Relaxed structures: Pm-3n W(111) on Fd-3m Ge(111)

1 cell of W(111) on 3 of Ge(111), with [10-1] along [1-21]; the film is strained by −2.7% and −2.7% in the plane and +2.7% along its normal. The learned potential PET-MAD placed the film on the substrate, for up to three pairs of terminations. DFT then relaxed up to 6 Å on each side of the interface, with the rest of the substrate held and the rest of the film rigid, and the same atoms of each slab alone.

The strained slab of Pm-3n W(111) alone (W32), relaxed in r2SCAN+rVV10:
32
Lattice="0 6.9296 0 -6.0012 -3.4648 0 0 0 24" pbc="T T F"
W -5.18 0.459 6.612
W -1.942 4.387 6.603
W -0.174 6.554 6.609
W -4.434 -1.979 7.188
W -2.388 -0.197 7.913
W -3.914 2.288 7.908
W -1.002 2.374 7.911
W -0.434 4.952 8.779
W -5.938 -2.811 9.443
W -4.404 -0.262 9.446
W -2.963 4.065 9.447
W -2.437 1.488 10.2
W -1.943 -1.108 10.948
W -4.929 2.36 10.949
W -0.432 3.212 10.948
W -4.436 -1.978 11.704
W -3.944 0.609 12.452
W -0.923 0.618 12.45
W -2.442 3.231 12.451
W -0.436 4.951 13.185
W -5.924 -1.102 13.941
W -2.934 -1.13 13.943
W -4.451 3.227 13.941
W -2.438 1.485 14.61
W -0.495 -0.263 15.457
W -4.921 0.677 15.462
W -1.892 4.042 15.464
W -4.439 -1.978 16.212
W -2.611 -0.143 16.859
W -0.943 2.139 16.861
W -3.757 2.455 16.855
W -0.442 4.954 17.373

The interface (Ge42H3W32), relaxed in r2SCAN+rVV10:
77
Lattice="0 6.9296 0 -6.0012 -3.4648 0 0 0 48" pbc="T T F"
H -5.991 1.156 6.987
H -1.99 1.156 6.987
H -3.99 4.621 6.987
Ge -5.992 1.157 8.529
Ge -1.992 1.157 8.529
Ge -3.992 4.622 8.529
Ge -5.993 -1.153 9.308
Ge -3.993 2.312 9.308
Ge -1.992 5.776 9.308
Ge -5.994 -1.154 11.753
Ge -3.993 2.311 11.753
Ge -1.993 5.775 11.753
Ge -3.994 0.001 12.575
Ge -5.994 3.465 12.575
Ge -1.993 3.465 12.575
Ge -4.001 0 15.024
Ge 0 0 15.024
Ge -2 3.465 15.024
Ge -4.001 -2.31 15.841
Ge -2 1.155 15.841
Ge 0 4.62 15.841
Ge -4.001 -2.31 18.291
Ge -2 1.155 18.291
Ge 0 4.62 18.291
Ge -2 -1.155 19.107
Ge -4.001 2.31 19.107
Ge 0 2.31 19.107
Ge -2 -1.155 21.557
Ge -4.001 2.31 21.557
Ge 0 2.31 21.557
Ge -4.001 0 22.374
Ge 0 0 22.374
Ge -2 3.465 22.374
Ge -4.072 0.042 24.821
Ge -1.995 3.535 24.813
Ge -0.005 0.02 24.852
Ge -2.051 1.198 25.502
Ge -3.998 -2.27 25.652
Ge -0.024 4.668 25.761
Ge -2.118 1.033 27.933
Ge -3.568 4.303 28.06
Ge -0.021 4.303 28.21
Ge -5.948 -1.58 28.596
Ge -3.858 1.962 29.539
Ge -2.549 -0.882 29.574
W -1.865 3.592 29.876
W -4.575 -2.31 30.672
W -1.44 1.027 30.781
W -0.004 5.365 30.759
W -3.999 0.167 31.514
W -0.514 2.817 32.249
W -3.485 2.852 32.188
W -1.998 5.335 32.255
W 0 0.203 32.959
W -4.018 -1.535 33.724
W -5.497 1.082 33.723
W -2.514 1.075 33.701
W -2.008 3.668 34.482
W -1.511 -0.656 35.22
W -0.014 1.94 35.225
W -4.504 2.812 35.222
W -4.009 0.207 35.975
W -2.008 1.928 36.737
W -3.519 4.544 36.737
W -0.499 4.545 36.739
W -0.009 0.207 37.453
W -5.474 -0.676 38.207
W -2.515 -0.623 38.208
W -4.039 1.917 38.206
W -2.007 3.672 38.871
W -4.513 -2.475 39.723
W -1.432 1.108 39.719
W -0.076 5.448 39.722
W -4.011 0.208 40.486
W -0.502 3.077 41.049
W -2.254 5.275 41.05
W -3.265 2.659 41.053

The strained slab of Pm-3n W(111) alone (W32), relaxed in r2SCAN+rVV10:
32
Lattice="0 6.9296 0 -6.0012 -3.4648 0 0 0 24" pbc="T T F"
W -2.038 3.676 6.582
W -4.695 -2.268 7.138
W -1.573 0.877 7.136
W -5.858 2.021 7.133
W -4.044 0.208 7.767
W -3.556 2.849 8.518
W -0.573 2.763 8.52
W -1.992 5.392 8.516
W -0.042 0.205 9.367
W -4.027 -1.516 10.044
W -5.54 1.054 10.041
W -2.558 1.078 10.043
W -2.041 3.669 10.802
W -1.54 -0.673 11.548
W -0.052 1.945 11.548
W -4.529 2.811 11.548
W -4.041 0.204 12.296
W -2.041 1.925 13.058
W -3.552 4.541 13.058
W -0.531 4.541 13.06
W -0.041 0.204 13.774
W -5.507 -0.679 14.528
W -2.548 -0.626 14.529
W -4.071 1.914 14.528
W -2.04 3.669 15.192
W -4.545 -2.478 16.044
W -1.464 1.105 16.04
W -0.108 5.445 16.043
W -4.043 0.205 16.808
W -3.298 2.656 17.374
W -0.535 3.073 17.37
W -2.287 5.272 17.371
